Relaxed structures: Li4CaBi2

In Li4CaBi2, every Li atom was replaced by Na, Ag or In. Each began in the structure of Li4CaBi2, and the atoms and the lattice relaxed within its symmetry.

In4CaBi2 (C2/m), held on the lattice of Li4CaBi2, relaxed in PBEsol (Quantum ESPRESSO):
{"group": "C2/m", "cell": {"a": 8.203, "b": 4.737, "c": 8.567, "beta": 108.64}, "sites": [["Bi", "4i", 0.2159, 0.5, 0.148], ["Ca", "2a", 0, 0, 0], ["In", "4i", 0.0668, 0.5, 0.6997], ["In", "4i", 0.1441, 0, 0.4326]]}
